Relaxed surfaces of InF3 (R-3c)

Miller indices refer to the conventional cell with roughly a = 5.3 Å, c = 14.4 Å. A slab's termination, or an adsorbate's site, needn't be the most stable one. Unless it was free, the lattice is the bulk crystal's, which may come from another functional.

A (01-15) slab (60 F and 20 In atoms), relaxed in r2SCAN+rVV10:
80
Lattice="9.4597 0 0 -2.9886 10.2055 0 0 0 26.6393" pbc="T T F"
F 0.255 4.13 6.375
F -0.707 9.453 7.723
F 2.591 7.51 8.004
F -0.175 6.408 8.095
F 5.285 2.825 8.247
In 0.319 4.29 8.293
F 0.459 2.104 8.357
F 2.387 4.827 8.541
In 0.688 8.168 8.619
F 1.715 9.925 8.874
In 1.339 0.456 9.128
F 7.819 4.226 9.103
F 6.15 9.46 9.178
In 3.258 6.338 9.619
In 4.986 1.608 9.732
F 2.861 1.652 9.716
F 5.272 5.861 9.707
F 7.002 1.037 10.043
F 1.329 7.029 10.214
F 0.767 4.019 10.344
F -0.686 8.974 10.253
F 3.825 8.19 10.49
In 6.699 4.714 10.751
In 5.061 9.75 10.939
F 0.273 1.051 11.019
F 5.247 3.272 10.992
F -1.415 6.305 11.044
F 4.656 0.585 11.547
F 3.091 5.565 11.535
F 7.939 3.367 11.826
F 6.409 8.499 11.873
In 0.489 2.965 12.062
In -1.06 7.985 12.193
F 2.471 2.468 12.364
F 0.919 7.653 12.62
F 6.02 5.313 12.653
F 7.419 0.182 12.791
F -0.755 9.91 12.887
F 0.768 4.727 13.145
In 3.729 1.092 13.32
In 2.235 6.195 13.32
F 3.703 7.663 13.494
F 0.04 2.002 13.848
F 5.226 2.48 13.752
F 3.551 4.736 14.02
F -1.549 7.076 13.986
F 2 9.922 14.276
In 5.531 4.405 14.446
In 3.981 9.425 14.578
F 7.521 3.891 14.766
F 5.991 9.022 14.814
F 2.803 1.599 15.092
F 1.38 6.825 15.105
F 7.186 1.133 15.621
F 5.886 6.085 15.595
F -0.776 9.118 15.647
In -0.59 2.639 15.7
In -2.228 7.676 15.889
F 0.645 4.2 16.149
F 3.703 8.37 16.296
F 5.157 3.416 16.387
F 3.141 5.361 16.426
F 0.457 1.147 16.596
F 4.598 0.532 16.923
In 2.473 0.576 16.907
F -0.802 6.529 16.933
In 1.213 6.052 17.02
In 6.12 1.728 17.512
F 7.78 2.93 17.461
F 6.111 8.163 17.536
F 2.755 2.464 17.765
In 3.782 4.222 18.02
F 2.083 7.563 18.098
F 7 0.08 18.282
In 4.152 8.1 18.346
F -0.814 9.564 18.392
F 4.646 5.982 18.545
F 1.879 4.88 18.635
F 5.178 2.937 18.916
F 4.216 8.26 20.264

A (11-23) slab (60 F and 20 In atoms), relaxed in r2SCAN+rVV10:
80
Lattice="9.2094 0 0 -3.0698 11.0612 0 0 0 26.0264" pbc="T T F"
F -0.177 8.379 7.094
F 6.338 9.465 7.599
F 2.14 0.535 7.744
F -0.515 2.11 7.697
F -1.554 5.825 8.072
F 0.861 4.796 8.161
In 0.174 0.266 8.521
In -1.495 7.966 8.45
In -0.97 3.91 8.784
F 6.205 4.067 9.271
F 1.636 10.272 9.355
F 4.601 10.5 9.355
In 3.073 0.435 9.622
F 3.205 4.733 9.567
F 2.854 7.617 9.645
F -1.413 9.88 9.633
F 4.31 2.061 9.654
In 1.552 5.958 9.793
F 0.044 7.362 9.791
F 6.256 7.518 9.829
F 1.226 1.441 9.904
F 7.9 2.198 10.051
F 0.006 4.589 10.474
In 3.164 9.493 10.535
In 4.704 3.839 10.687
F 6.273 0.238 11.585
F 4.799 5.707 11.578
F 3.022 0.183 11.672
F 4.6 8.674 11.774
F 9.121 0.222 11.88
F 1.65 5.849 11.857
F 7.573 5.818 11.895
In 6.123 7.269 11.912
F 1.754 8.889 11.939
F 6.094 3.074 12.015
In 7.671 1.713 12.066
F 3.287 3.167 12.059
F -1.701 8.78 12.149
F -0.065 3.079 12.519
In 0 5.112 13.013
In -1.535 10.642 13.013
F 0.065 7.145 13.507
F 1.701 1.443 13.878
F 3.115 7.149 14.011
F 5.922 7.057 13.967
In 1.539 8.51 13.96
F 7.455 1.334 14.087
In 3.087 2.954 14.114
F 1.636 4.405 14.132
F 0.088 10.001 14.146
F 7.559 4.374 14.169
F 4.609 1.549 14.253
F 4.411 4.516 14.448
F 2.936 9.985 14.442
F 6.187 10.041 14.355
In 4.506 6.384 15.339
In 6.046 0.73 15.491
F -0.006 5.635 15.553
F 1.31 8.025 15.976
F -1.226 8.783 16.123
F 2.954 2.705 16.197
F -0.044 2.862 16.235
In 7.658 4.266 16.233
F 1.413 0.343 16.394
F 6.355 2.607 16.381
F 4.899 8.162 16.373
In 6.136 9.789 16.404
F 6.005 5.49 16.459
F 1.538 10.785 16.671
F 4.504 11.013 16.672
F 3.005 6.157 16.755
In 0.97 6.314 17.242
In -0.174 9.957 17.505
In 1.495 2.258 17.576
F -0.861 5.427 17.865
F 1.554 4.399 17.954
F 0.515 8.113 18.33
F -2.14 9.689 18.282
F 2.872 0.759 18.427
F 0.177 1.844 18.933

A (01-12) slab (18 F and 6 In atoms), relaxed in r2SCAN+rVV10:
24
Lattice="5.3171 0 0 0 5.7397 0 0 0 26.0123" pbc="T T F"
F 1.809 2.886 7.357
F 3.829 4.914 8.585
F 4.427 2.035 8.655
In 2.696 3.171 9.066
In 0.02 0.347 9.301
F 1.081 4.403 9.689
F 1.723 1.385 9.754
F 3.349 3.434 11.043
F 4.472 0.573 11.146
F 0.983 2.568 12.476
F 1.652 5.42 12.455
In 0 0.814 13.006
In 2.659 3.684 13.006
F 4.334 4.8 13.537
F 3.665 1.948 13.557
F 0.845 1.056 14.866
F 1.968 3.934 14.969
F 3.595 0.244 16.258
F 4.236 2.965 16.323
In 5.297 1.281 16.711
In 2.621 4.197 16.947
F 1.488 2.454 17.428
F 0.89 5.332 17.358
F 3.508 4.482 18.655

A (0001) slab (36 F and 12 In atoms), relaxed in r2SCAN+rVV10 with the first 18 atoms held:
48
Lattice="5.3171 0 0 0 9.2094 0 0 0 28.8892" pbc="T T F"
In 0 3.07 12.02
In 2.659 7.675 12.02
F 0.682 1.535 13.232
F 3.647 3.247 13.232
F 0.988 4.428 13.232
F 3.34 6.14 13.232
F 0.988 7.851 13.232
F 3.647 9.032 13.232
In 0 0 14.445
In 2.659 4.605 14.445
F 1.67 0.177 15.657
F 4.329 1.358 15.657
F 1.977 3.07 15.657
F 4.329 4.782 15.657
F 1.67 5.963 15.657
F 4.635 7.675 15.657
In 2.659 1.535 16.869
In 0 6.14 16.869
F 4 0.693 8.447
F 1.892 4.146 8.445
F 1.443 7.262 8.506
F 1.353 1.202 8.581
F 4.514 3.699 8.606
F 4.398 6.809 8.773
In 2.948 2.424 9.173
In 0.497 5.41 9.273
In 0.183 8.728 9.267
F 4.251 1.844 10.736
F 1.694 2.973 10.783
F 1.642 9.02 10.769
F 4.738 4.749 10.938
F 1.736 6.166 10.85
F 4.385 8.11 10.924
F 0.933 1.099 17.966
F 3.581 3.043 18.039
F 0.579 4.461 17.952
F 3.675 0.19 18.12
F 3.623 6.237 18.106
F 1.066 7.366 18.154
In 5.134 0.481 19.622
In 4.82 3.8 19.616
In 2.369 6.786 19.717
F 0.919 2.4 20.117
F 0.803 5.51 20.283
F 3.964 8.007 20.308
F 3.874 1.948 20.383
F 3.425 5.063 20.444
F 1.317 8.516 20.442

A (01-15) slab (96 F and 32 In atoms), relaxed in r2SCAN+rVV10 with the first 46 atoms held:
128
Lattice="9.4597 0 0 -2.9886 10.2055 0 0 0 34.0188" pbc="T T F"
F 5.175 2.545 13.619
F 3.681 7.648 13.619
F 0.062 2.078 13.935
F -1.432 7.181 13.935
F 3.47 4.816 14.25
F 1.975 9.919 14.25
In 5.471 4.372 14.55
In 3.976 9.475 14.55
F 7.472 3.928 14.849
F 5.977 9.031 14.849
F 2.914 1.564 15.165
F 1.42 6.667 15.165
F 7.261 1.096 15.48
F 5.767 6.199 15.48
In 8.706 2.55 15.779
In 7.212 7.652 15.779
F 0.692 4.003 16.079
F -0.802 9.105 16.079
F 5.039 3.535 16.394
F 3.544 8.638 16.394
F 0.481 1.171 16.71
F -1.013 6.274 16.71
In 2.482 0.727 17.009
In 0.988 5.83 17.009
F 4.483 0.283 17.309
F 2.989 5.386 17.309
F 7.891 3.021 17.624
F 6.397 8.124 17.624
F 2.778 2.554 17.94
F 1.284 7.657 17.94
In 4.223 4.007 18.239
In 2.729 9.11 18.239
F 7.163 0.357 18.539
F 5.669 5.46 18.539
F 0.556 4.993 18.854
F -0.938 10.095 18.854
F 5.458 2.628 19.17
F 3.964 7.731 19.17
In 7.459 2.184 19.469
In 5.965 7.287 19.469
F 0 1.74 19.769
F -1.494 6.843 19.769
F 3.408 4.479 20.084
F 1.914 9.581 20.084
F 7.755 4.011 20.4
F 6.26 9.114 20.4
F 0.214 4.18 6.406
F -0.67 9.465 7.707
F 2.606 7.461 8.001
F 5.238 2.645 8.074
F -0.211 6.411 8.137
F 0.439 2.105 8.32
In 0.274 4.286 8.329
F 2.352 4.812 8.589
In 0.713 8.153 8.592
F 1.764 9.876 8.878
In 1.357 0.484 9.089
F 6.19 9.457 9.134
F 7.777 4.222 9.154
In 3.263 6.315 9.642
In 5.007 1.586 9.682
F 2.875 1.661 9.696
F 5.284 5.873 9.736
F 7.023 1.029 10.013
F 1.335 7.034 10.225
F -0.648 9.004 10.225
F 0.73 3.964 10.362
F 3.842 8.172 10.497
In 6.688 4.728 10.829
F 5.217 3.292 10.872
In 5.094 9.736 10.887
F 0.289 1.049 11.003
F -1.394 6.292 11.073
F 4.633 0.599 11.516
F 3.132 5.553 11.571
F 6.46 8.502 11.829
F 7.897 3.335 11.869
In 0.45 2.953 12.11
In -0.988 8.025 12.114
F 2.44 2.478 12.405
F 0.976 7.711 12.637
F 7.435 0.152 12.727
F 5.966 5.268 12.719
F -0.76 9.91 12.951
F 0.724 4.787 13.066
In 3.731 1.104 13.308
In 2.227 6.193 13.319
In 1.244 0.364 20.7
In -0.261 5.452 20.711
F 2.746 1.769 20.953
F 1.242 6.852 21.067
F 6.964 1.289 21.3
F 5.495 6.405 21.292
F -0.495 9.051 21.382
F 1.03 4.078 21.614
In 3.02 3.603 21.909
In 1.469 8.737 21.905
F 5.033 3.222 22.15
F 3.482 8.26 22.19
F 0.338 1.004 22.448
F -1.163 5.958 22.503
F 4.864 0.264 22.946
F 3.181 5.508 23.016
F 7.713 3.264 23.147
In 4.847 7.026 23.132
In 6.242 1.829 23.19
F 6.1 8.59 23.522
F 2.74 2.593 23.657
F 1.129 7.758 23.794
F -0.854 9.728 23.794
F 5.907 5.527 24.006
F 7.646 0.683 24.282
F 0.595 4.896 24.322
In 7.922 4.97 24.337
In 0.207 0.241 24.377
F 5.152 2.335 24.865
In 2.113 6.073 24.93
F 3.751 7.305 24.885
F -1.283 6.886 25.141
F 1.118 1.744 25.429
In -0.231 8.609 25.427
In 3.196 2.27 25.69
F 3.031 4.451 25.699
F 3.682 0.145 25.881
F 7.692 3.911 25.945
F -2.125 9.301 26.018
F 1.152 7.298 26.312
F 3.256 2.376 27.612

A (11-23) slab (96 F and 32 In atoms), relaxed in r2SCAN+rVV10 with the first 46 atoms held:
128
Lattice="9.2094 0 0 -3.0698 11.0612 0 0 0 33.0201" pbc="T T F"
F 1.712 1.447 13.895
F 7.498 1.447 13.895
F 0.177 6.978 13.895
F 5.963 6.978 13.895
F 4.605 1.594 14.164
In 3.07 2.985 14.179
F 1.535 4.376 14.194
F 3.07 7.125 14.164
In 1.535 8.516 14.179
F 0 9.907 14.194
F 4.428 4.524 14.463
F 7.851 4.524 14.463
F 2.893 10.054 14.463
F 6.317 10.054 14.463
In 6.14 0.859 15.344
In 4.605 6.39 15.344
F 2.893 2.725 16.226
F 6.317 2.725 16.226
F 1.358 8.256 16.226
F 4.782 8.256 16.226
F 7.675 0.124 16.525
F 0 2.872 16.495
In 7.675 4.263 16.51
F 6.14 5.654 16.525
F -1.535 8.403 16.495
In 6.14 9.794 16.51
F 1.358 0.271 16.794
F 4.782 0.271 16.794
F -0.177 5.802 16.794
F 3.247 5.802 16.794
In 1.535 2.137 17.676
In 0 7.668 17.676
F 1.712 4.003 18.557
F 7.498 4.003 18.557
F 0.177 9.534 18.557
F 5.963 9.534 18.557
In 4.605 0.011 18.841
F 4.605 4.15 18.826
In 3.07 5.541 18.841
F 3.07 9.681 18.826
F 3.07 1.402 18.856
F 1.535 6.932 18.856
F 0.177 1.549 19.125
F 5.963 1.549 19.125
F -1.358 7.08 19.125
F 4.428 7.08 19.125
F -0.282 8.424 7
F -0.526 2.151 7.575
F 6.249 9.53 7.582
F 2.053 0.556 7.753
F 0.804 4.852 8.048
F 7.564 5.857 7.97
In -1.571 8.01 8.381
In 0.071 0.319 8.538
In -1.036 3.943 8.638
F 6.157 4.029 9.196
F 1.561 10.231 9.411
F 4.546 10.47 9.411
F 3.13 4.717 9.548
In 3.007 0.421 9.613
F -1.48 9.879 9.617
F 4.245 2.051 9.652
In 1.48 5.958 9.722
F -0.019 7.372 9.697
F 2.785 7.618 9.673
F 6.222 7.523 9.784
F 1.175 1.449 9.921
F 7.884 2.122 9.865
F -0.079 4.585 10.343
In 3.079 9.467 10.622
In 4.656 3.84 10.655
F 4.814 5.721 11.495
F 6.221 0.258 11.571
F 3.006 0.178 11.665
F 1.57 5.872 11.792
F 4.589 8.672 11.787
F 9.114 0.183 11.866
In 7.688 1.71 11.884
F 6.159 3.13 11.887
F -1.589 5.865 11.912
In 6.127 7.283 11.862
F 3.289 3.237 12.106
F 1.76 8.84 12.109
F -1.681 8.766 12.162
F -0.099 3.11 12.399
In 0.015 5.103 12.986
In -1.532 10.647 13.021
In 6.136 3.41 20
In 4.59 8.955 20.034
F 4.704 10.947 20.621
F 2.845 5.218 20.911
F 6.286 5.292 20.858
F 1.316 10.82 20.914
In -0.014 1.286 21.136
F 6.193 8.192 21.108
F -1.554 10.927 21.133
F 7.77 2.813 21.154
F 0.016 5.385 21.233
In -1.523 6.774 21.158
F 3.035 8.185 21.228
F 1.454 2.738 21.449
F 4.669 2.818 21.355
F -0.209 8.336 21.525
In 1.525 4.59 22.398
In -0.051 10.218 22.365
F 4.684 9.472 22.677
F 6.5 1.547 23.099
F -0.209 0.874 23.155
F -1.617 6.534 23.236
F 1.82 6.44 23.347
F 4.624 6.685 23.323
In 3.124 8.099 23.299
F 3.429 0.946 23.368
In 4.667 2.575 23.407
F 6.085 4.178 23.403
F 1.475 9.341 23.472
F 0.059 3.587 23.61
F 3.043 3.826 23.609
F -1.552 10.028 23.824
In 5.64 10.115 24.382
In 7.604 2.677 24.482
In 6.176 6.047 24.64
F 6.25 8.2 25.05
F 3.8 9.205 24.972
F 5.622 2.44 25.267
F 8.2 0.845 25.445
F 7.565 4.527 25.438
F 4.886 5.633 26.02
